Relaxed structures from a DFT study of these cases:
- rutile TiO2 with 1 Ga for Ti and 1 interstitial Li in 8 formula units; lowest arrangement found, stress-free
- anatase TiO2 with 1 Ga for Ti and 1 interstitial Li in 8 formula units; lowest arrangement found, stress-free

They can include metastable forms, forms that only their symmetry keeps from distorting, and reference structures, such as a clean host or a free molecule. Many lattices were held, and may come from another functional. Learned potentials proposed many of the starting structures, and made any amorphous part.

A crystal, started in the rutile structure (1 Ga, 1 Li, 16 O and 7 Ti atoms), loosely relaxed in PBEsol with the lattice free:
25
Lattice="4.6222 4.7253 -0.0029 4.5671 -4.6693 -0.0036 -4.5904 -0.0285 -5.8604" pbc="T T T"
O -1.284 3.231 -5.848
O 0.942 -0.883 -4.45
O -0.951 0.835 -4.466
Ti 2.406 -2.211 -4.446
O 3.662 0.898 -4.435
Ti 2.181 2.276 -4.383
O 0.989 3.836 -4.447
O 1.34 -3.206 -3.008
Ti -0.118 -0.109 -3.013
Ti 4.666 0.132 -2.982
O 1.322 1.497 -2.967
O 3.281 3.225 -3.03
O 3.265 -1.505 -2.943
Li 4.608 -2.346 -1.755
O 3.598 -3.856 -1.531
Ti 2.073 -2.349 -1.482
O 0.904 -0.897 -1.518
O 5.567 -0.807 -1.528
O 3.708 0.888 -1.519
Ga 2.485 2.382 -1.481
O 5.892 -3.169 -0.102
O 3.252 -1.505 -0.136
Ti 4.501 -0.096 -0.055
Ti 4.641 -4.549 -0.027
O 5.946 1.501 -0.022

A crystal, started in the rutile structure (1 Ga, 1 Li, 16 O and 7 Ti atoms), loosely relaxed in PBEsol with the lattice free:
25
Lattice="4.5838 4.6831 -0.0042 4.6062 -4.7056 0.0061 -4.5962 0.0179 -5.8686" pbc="T T T"
O 1.394 -3.202 -5.821
O -1.304 -1.405 -5.791
O 1.354 1.5 -5.77
O -1.332 3.237 -5.814
O 0.993 -0.853 -4.382
O 3.657 0.906 -4.393
Ti 2.306 2.515 -4.413
Ti 2.341 -2.487 -4.343
O -0.936 0.868 -4.261
O 0.976 3.886 -4.278
Ti 4.389 0.005 -2.95
O 1.349 -3.155 -2.895
O 3.228 -1.41 -2.901
Ti 0.275 0.022 -2.923
O 1.427 1.478 -2.879
O 3.283 3.196 -2.87
Li 6.924 0.025 -2.622
O 5.606 -0.828 -1.453
O 3.666 -3.839 -1.441
Ga 2.305 -2.271 -1.391
O 0.962 -0.822 -1.38
O 3.677 0.881 -1.385
Ti 2.379 2.308 -1.397
Ti 4.745 -0.004 -0.004
Ti 9.107 0.019 -0.021

A crystal, started in the rutile structure (GaLiTi7O16), relaxed in PBEsol with the lattice free:
{"group": "P-1", "cell": {"a": 6.552, "b": 6.556, "c": 7.415, "alpha": 115.12, "beta": 115.39, "gamma": 91.62}, "sites": [["Ga", "1b", 0, 0, 0.5], ["Li", "1e", 0.5, 0.5, 0], ["O", "2i", 0.0567, 0.7474, 0.0013], ["O", "2i", 0.1101, 0.9232, 0.7458], ["O", "2i", 0.1532, 0.3329, 0.7675], ["O", "2i", 0.1951, 0.5122, 0.4982], ["O", "2i", 0.3058, 0.9866, 0.4985], ["O", "2i", 0.3658, 0.1822, 0.2572], ["O", "2i", 0.3899, 0.5656, 0.2425], ["O", "2i", 0.4447, 0.7713, 0.0008], ["Ti", "1h", 0.5, 0.5, 0.5], ["Ti", "2i", 0.1273, 0.6119, 0.7471], ["Ti", "2i", 0.2238, 0.2136, 0.9944], ["Ti", "2i", 0.3838, 0.8685, 0.2569]]}

A crystal, started in the rutile structure (GaLiTi7O16), relaxed in r2SCAN+rVV10 with the lattice free:
{"group": "P-1", "cell": {"a": 6.53, "b": 6.543, "c": 7.422, "alpha": 115.07, "beta": 115.26, "gamma": 91.64}, "sites": [["Ga", "1b", 0, 0, 0.5], ["Li", "1e", 0.5, 0.5, 0], ["O", "2i", 0.0563, 0.7461, 0.0012], ["O", "2i", 0.1085, 0.9226, 0.745], ["O", "2i", 0.1535, 0.3318, 0.7663], ["O", "2i", 0.1955, 0.5136, 0.4985], ["O", "2i", 0.3051, 0.9855, 0.4987], ["O", "2i", 0.3644, 0.1813, 0.2567], ["O", "2i", 0.3909, 0.5657, 0.2424], ["O", "2i", 0.4454, 0.7713, 0.0007], ["Ti", "1h", 0.5, 0.5, 0.5], ["Ti", "2i", 0.126, 0.612, 0.7473], ["Ti", "2i", 0.2258, 0.2128, 0.9937], ["Ti", "2i", 0.3826, 0.8691, 0.2573]]}

A crystal, started in the rutile structure (GaLiTi7O16), relaxed in LDA with the lattice free:
{"group": "P-1", "cell": {"a": 6.475, "b": 6.494, "c": 7.353, "alpha": 115.09, "beta": 115.27, "gamma": 91.67}, "sites": [["Ga", "1b", 0, 0, 0.5], ["Li", "1e", 0.5, 0.5, 0], ["O", "2i", 0.0562, 0.7465, 0.0013], ["O", "2i", 0.1084, 0.921, 0.7445], ["O", "2i", 0.1542, 0.3324, 0.7676], ["O", "2i", 0.1959, 0.5135, 0.4983], ["O", "2i", 0.3047, 0.9855, 0.4986], ["O", "2i", 0.365, 0.1809, 0.2578], ["O", "2i", 0.3905, 0.5647, 0.2414], ["O", "2i", 0.4465, 0.7722, 0.0008], ["Ti", "1h", 0.5, 0.5, 0.5], ["Ti", "2i", 0.1258, 0.6123, 0.7474], ["Ti", "2i", 0.228, 0.2124, 0.9944], ["Ti", "2i", 0.3811, 0.8682, 0.2566]]}
